Relaxed point defects in Ba3W2O9 (R-3c)

Each is one defect in a periodic cell, named by the atoms that it adds and removes. Nearby atoms may have rearranged, and its site needn't be the most stable one. Unless it was free, the lattice is the bulk crystal's, which may come from another functional.

K in place of one Ba atom (Ba11KO36W8, charge +1), loosely relaxed in r2SCAN:
56
Lattice="-5.0792 -8.7974 0 -10.1584 0 0 0 -5.8649 -9.3314" pbc="T T T"
W -5.108 -9.014 -9.215
O -5.999 -7.56 -8.607
O -5.973 -10.356 -8.406
O -3.53 -8.92 -8.364
O -5.989 -13.271 -8.079
Ba -13.564 -11.822 -8.062
Ba -3.449 -6.033 -8.124
O -8.632 -5.878 -8.085
O -11.032 -12.961 -8.025
O -10.875 -10.403 -8.044
Ba -8.456 -8.695 -8.045
O -11.066 -7.296 -8.013
O -8.777 -12.055 -7.732
W -10.237 -5.856 -7.26
W -10.3 -11.525 -6.609
K -6.857 -5.854 -5.898
Ba -6.752 -11.741 -5.806
O -11.926 -11.545 -5.832
O -9.397 -10.197 -5.816
O -4.31 -10.176 -5.802
O -6.719 -8.771 -5.826
O -4.23 -7.354 -5.819
O -9.495 -7.111 -5.777
O -1.542 -5.802 -5.751
O -9.491 -4.541 -5.821
Ba -11.876 -8.642 -5.709
O -4.695 -4.217 -5.301
W -5.096 -8.733 -5.03
W -10.128 -5.794 -4.315
O -5.448 -4.207 -4.004
O -5.767 -10.061 -3.553
Ba -8.336 -8.64 -3.614
Ba -8.422 -2.877 -3.61
O -10.883 -10.185 -3.504
O -13.718 -8.783 -3.547
O -5.788 -7.528 -3.52
O -10.954 -7.199 -3.501
Ba -3.362 -5.929 -3.459
O -8.498 -5.794 -3.526
O -10.919 -4.378 -3.497
O -3.265 -2.752 -3.523
W -4.867 -2.698 -2.716
W -5.053 -8.864 -2.072
O -6.436 -3.192 -1.577
O -4.221 -4.203 -1.366
O -6.68 -8.877 -1.279
Ba -11.882 -8.792 -1.259
O -4.25 -7.431 -1.28
O -4.283 -1.624 -1.277
O -9.279 -1.478 -1.299
Ba -6.791 -5.99 -1.234
Ba -1.588 -3.008 -1.151
O -11.705 -5.875 -1.014
O -9.322 -7.409 -0.94
O -9.155 -4.632 -0.695
W -10.152 -6.035 -0.128

K in place of one Ba atom (Ba11KO36W8, atomic moments summing to 0.8 μB), loosely relaxed in r2SCAN:
56
Lattice="-5.0792 -8.7974 0 -10.1584 0 0 0 -5.8649 -9.3314" pbc="T T T"
W -5.083 -8.831 -9.034
O -5.913 -7.394 -8.302
O -10.907 -12.97 -8.182
Ba -13.485 -11.761 -8.202
O -8.692 -11.695 -8.197
O -10.907 -10.426 -8.193
O -5.919 -10.229 -8.239
O -3.455 -8.8 -8.234
O -10.978 -7.323 -8.157
Ba -3.564 -5.845 -8.151
O -6.015 -13.245 -8.123
Ba -8.465 -8.771 -8.124
O -8.612 -5.75 -7.877
W -10.354 -5.87 -7.321
W -10.204 -11.747 -6.711
O -9.37 -10.307 -5.96
O -11.824 -11.688 -5.911
Ba -6.852 -11.662 -5.864
O -1.511 -5.884 -5.883
O -4.235 -4.317 -5.931
Ba -11.881 -8.843 -5.824
O -4.206 -7.429 -5.754
O -9.511 -7.177 -5.789
K -6.729 -5.888 -5.8
O -9.442 -4.596 -5.833
O -4.292 -10.248 -5.708
O -6.722 -8.834 -5.721
W -5.085 -8.79 -4.952
W -10.083 -6.021 -4.353
O -10.831 -4.411 -3.828
Ba -3.435 -5.87 -3.552
Ba -8.346 -8.857 -3.454
O -13.731 -8.836 -3.481
O -5.76 -7.538 -3.481
O -11.07 -7.255 -3.512
O -8.515 -5.981 -3.511
Ba -8.462 -2.92 -3.481
O -10.933 -10.291 -3.431
O -5.804 -10.088 -3.448
O -5.873 -4.342 -3.401
O -3.409 -2.955 -3.409
W -5.062 -2.921 -2.639
W -5.028 -8.811 -2.007
Ba -11.801 -8.809 -1.2
O -6.673 -8.801 -1.233
O -4.227 -7.372 -1.234
Ba -6.742 -5.852 -1.169
O -6.535 -2.931 -1.189
O -4.31 -1.656 -1.174
O -9.267 -1.397 -1.188
O -9.363 -7.277 -1.087
O -11.773 -5.794 -1.111
O -9.308 -4.42 -1.134
O -4.333 -4.214 -1.15
Ba -1.73 -2.918 -1.133
W -10.133 -5.815 -0.323

K in place of one Ba atom (Ba23KO72W16, charge -1), relaxed in r2SCAN:
112
Lattice="0 11.7299 4.6657 10.1584 -5.8649 4.6657 10.1584 5.8649 -4.6657" pbc="T T T"
O 9.319 4.435 -3.414
O 11.748 5.878 -3.44
O 9.294 7.27 -3.413
W 10.137 5.859 -2.626
O 10.835 4.578 -1.159
O 8.626 5.864 -1.164
K 13.496 5.867 -1.162
O 10.83 7.156 -1.163
Ba 8.462 8.759 -1.167
O 5.868 1.505 -1.064
O 16.039 1.511 -1.064
O 3.425 2.941 -1.065
O 13.588 2.895 -1.098
Ba 8.463 2.97 -1.15
O 5.889 4.349 -1.082
O 16.092 4.326 -1.098
O 10.954 10.307 -1.079
O 8.513 11.75 -1.074
O 10.979 13.149 -1.072
W 5.068 2.94 -0.285
W 15.213 2.953 -0.313
W 10.152 11.734 -0.294
W 10.142 5.872 0.303
Ba 11.886 2.971 1.129
O 9.295 4.461 1.087
Ba 16.867 5.844 1.133
O 11.751 5.858 1.119
O 9.317 7.296 1.088
Ba 11.848 8.794 1.136
Ba 6.701 0.022 1.228
Ba 16.902 0.037 1.182
O 14.489 1.644 1.17
O 4.337 1.673 1.184
Ba 1.728 2.895 1.217
O 6.547 2.943 1.17
O 16.705 2.93 1.174
O 4.331 4.224 1.173
O 14.491 4.193 1.164
Ba 6.747 5.832 1.16
O 4.252 7.377 1.238
O 6.701 8.817 1.236
O 4.233 10.215 1.244
O 9.41 10.454 1.171
Ba 6.797 11.731 1.174
O 11.629 11.732 1.171
O 9.411 13.01 1.176
Ba 11.849 14.67 1.21
O 9.34 -1.422 1.259
O 11.78 0.014 1.253
O 9.311 1.419 1.255
O 14.433 7.388 1.293
O 16.877 8.826 1.274
O 14.407 10.224 1.273
W 10.142 0.01 2.035
W 5.064 8.799 2.018
W 15.237 8.812 2.056
W 15.224 2.926 2.631
W 10.153 11.729 2.64
W 5.054 2.919 2.658
O 5.938 1.548 3.441
O 16.046 1.515 3.422
O 13.582 2.924 3.411
O 3.428 2.975 3.443
O 5.877 4.363 3.408
O 16.025 4.361 3.409
O 10.982 10.314 3.417
O 8.516 11.714 3.419
O 10.955 13.156 3.425
Ba 8.465 -2.914 3.523
O 10.882 -1.277 3.503
O 8.665 -0.001 3.505
Ba 13.496 -0.001 3.505
O 10.882 1.277 3.508
Ba 8.464 2.914 3.49
Ba 3.397 5.886 3.495
Ba 13.55 5.894 3.49
O 5.813 7.514 3.479
O 15.971 7.523 3.525
O 3.592 8.793 3.486
Ba 8.424 8.802 3.489
O 13.751 8.802 3.522
Ba 18.584 8.798 3.523
O 5.812 10.071 3.481
O 15.972 10.083 3.531
Ba 3.393 11.703 3.518
Ba 13.557 11.713 3.514
O 10.959 4.445 3.588
O 8.512 5.884 3.592
O 10.981 7.283 3.591
W 10.151 5.869 4.368
W 10.143 -0.008 4.975
W 5.078 8.785 4.952
W 15.223 8.797 4.989
O 4.248 7.375 5.737
O 6.716 8.771 5.735
O 4.274 10.21 5.715
O 9.311 -1.416 5.757
O 11.781 -0.013 5.756
O 9.338 1.422 5.753
Ba 11.82 2.957 5.829
O 9.413 4.588 5.835
Ba 6.795 5.867 5.837
O 11.628 5.867 5.836
O 9.413 7.147 5.838
O 14.392 7.381 5.765
Ba 11.822 8.776 5.846
O 16.859 8.779 5.772
O 14.41 10.218 5.771
W 10.151 5.864 7.304
O 10.981 4.45 8.081
O 8.512 5.849 8.082
O 10.957 7.288 8.084
